Relaxed structures: Si0.3125Ge0.6875/Ge0.90625Sn0.09375 on Ge0.96875Sn0.03125(001)

Each layer is strained to the substrate's lattice, and an alloy is one quasirandom cell.

Bulk Si0.3125Ge0.6875, strained in its (001) plane (22 Ge and 10 Si atoms), relaxed in r2SCAN+rVV10:
32
Lattice="8.0299 0 0 0 8.0299 0 0 0 10.9985" pbc="T T T"
Ge 4.011 4.045 0.648
Si 0.03 0.026 0.677
Si 0.006 3.989 0.657
Ge 3.985 8 0.669
Si 1.986 0 2.029
Ge 6.046 0.006 2.023
Ge 1.98 4.014 2.035
Ge 6.051 4.009 2.03
Ge 2.027 1.976 3.425
Ge 6.003 2.002 3.45
Ge 6.04 6.027 3.424
Ge 1.99 6.054 3.402
Ge 0.004 1.977 4.842
Si 4.01 2.002 4.806
Ge 4.007 6.028 4.796
Ge 0.009 6.055 4.835
Ge 4.01 0.027 6.188
Ge 0.008 4.024 6.206
Ge 4.004 3.988 6.18
Si 0.003 8.022 6.212
Ge 1.98 0.003 7.595
Ge 2.007 4.012 7.618
Ge 6.02 4.038 7.593
Ge 6.048 8.006 7.573
Si 1.972 2.004 8.963
Ge 6.06 2 8.969
Si 2.026 6.026 8.956
Si 6.004 6.03 8.962
Si 0.031 2.005 10.338
Ge 3.985 1.999 10.288
Ge 0.005 6.025 10.318
Si 4.011 6.031 10.268

Bulk Ge0.90625Sn0.09375, strained in its (001) plane (29 Ge and 3 Sn atoms), relaxed in r2SCAN+rVV10:
32
Lattice="8.0299 0 0 0 8.0299 0 0 0 11.5668" pbc="T T T"
Ge 0.019 4.035 0.746
Ge 3.984 0.063 0.846
Ge 3.999 3.951 0.827
Ge 0.035 8.017 0.765
Ge 6.039 0.015 2.194
Ge 1.993 4.017 2.217
Ge 6.039 3.999 2.194
Ge 1.992 8.027 2.215
Ge 1.991 1.989 3.612
Ge 6.038 2.006 3.636
Ge 2.006 6.038 3.595
Ge 6.023 6.022 3.615
Ge 0.017 1.989 5.033
Ge 3.997 1.989 5.035
Ge 0.031 6.036 5.016
Ge 3.982 6.036 5.016
Ge 0.099 4.009 6.382
Ge 3.909 4.025 6.405
Ge 0.018 0.001 6.462
Ge 3.998 8.013 6.485
Ge 1.991 0.014 7.933
Ge 1.987 3.995 7.92
Sn 6.034 4.079 7.85
Ge 6.04 7.976 7.855
Ge 1.928 6.018 9.311
Ge 2.002 2.006 9.41
Ge 6.119 6.115 9.388
Sn 6.014 1.929 9.49
Ge 0.1 1.998 10.947
Ge 0.027 6.042 10.853
Sn 4.005 6.036 10.856
Ge 3.905 1.994 10.96

A superlattice of the two layers (79 Ge, 14 Si and 3 Sn atoms), relaxed in r2SCAN:
96
Lattice="8.0299 0 0 0 8.0299 0 0 0 33.8479" pbc="T T T"
Ge 3.993 0.007 0.636
Ge 4.024 4.011 0.632
Si 0.02 0.004 0.666
Si 8.021 4.013 0.652
Si 1.988 0.007 2.002
Ge 6.042 0.007 2.016
Ge 1.981 4.009 2.013
Ge 6.049 4.008 2.033
Ge 2.022 1.974 3.417
Ge 6.029 6.03 3.423
Ge 1.998 6.056 3.381
Ge 6.007 2 3.451
Ge 0.006 1.975 4.846
Si 4.008 2.002 4.802
Ge 4.001 6.028 4.801
Ge 0.012 6.057 4.824
Ge 4.007 0.029 6.193
Ge 0.01 4.026 6.208
Ge 4.002 3.986 6.186
Si 0.006 8.02 6.215
Ge 1.978 0.003 7.605
Ge 2.006 4.012 7.63
Ge 6.021 4.039 7.602
Ge 6.05 8.005 7.579
Si 1.97 2.002 8.977
Ge 6.063 1.997 8.983
Si 2.026 6.028 8.97
Si 6.005 6.031 8.975
Ge 3.983 1.996 10.305
Ge 0.007 6.026 10.335
Si 4.01 6.034 10.281
Si 0.034 2.003 10.359
Si 0.034 0.025 11.701
Si 0.009 3.989 11.676
Ge 4.009 4.047 11.656
Ge 3.983 7.996 11.693
Ge 6.047 4.009 13.038
Ge 6.049 0.003 13.05
Ge 1.986 4.017 13.058
Si 1.985 8.027 13.064
Ge 1.99 6.048 14.448
Ge 6.039 6.017 14.448
Ge 2.033 1.98 14.457
Ge 5.998 2.011 14.467
Si 4.018 2.005 15.844
Ge 4.019 6.022 15.839
Ge 8.027 2.006 15.858
Ge 8.026 6.021 15.879
Ge 4.031 0.025 17.223
Ge 4.015 3.987 17.231
Ge 8.014 0.006 17.274
Ge 0.002 4.006 17.281
Ge 2.022 0.009 18.626
Ge 6.009 0.002 18.694
Ge 2.022 4.002 18.672
Ge 6.01 4.008 18.684
Ge 2.018 6.046 20.033
Ge 2.023 1.979 20.071
Ge 6.01 2.007 20.115
Ge 6.012 6.018 20.114
Ge 0.023 1.986 21.481
Ge 3.994 1.986 21.533
Ge 0.044 6.038 21.479
Ge 3.97 6.037 21.501
Ge 0.105 4.004 22.849
Ge 0.022 0.004 22.932
Ge 3.903 4.027 22.893
Ge 3.995 8.01 22.976
Sn 6.037 4.078 24.332
Ge 6.043 7.978 24.338
Ge 1.989 0.016 24.42
Ge 1.984 3.994 24.407
Ge 1.927 6.019 25.8
Ge 2.002 2.006 25.902
Ge 6.12 6.117 25.876
Sn 6.012 1.928 25.985
Ge 0.029 6.046 27.343
Ge 0.104 1.996 27.441
Sn 4.002 6.039 27.354
Ge 3.899 1.991 27.465
Ge 0.02 4.038 28.798
Ge 0.047 8.015 28.832
Ge 3.97 0.06 28.933
Ge 3.997 3.954 28.899
Ge 6.05 0.017 30.246
Ge 1.98 4.028 30.284
Ge 6.051 4 30.253
Ge 1.98 8.022 30.332
Ge 1.971 2.022 31.701
Ge 6.059 2.004 31.688
Ge 1.991 6.013 31.719
Ge 6.038 6.028 31.663
Ge 4.016 2.011 33.06
Ge 4.024 6.022 33.078
Ge 8.02 6.023 33.145
Ge -0.001 2.009 33.156
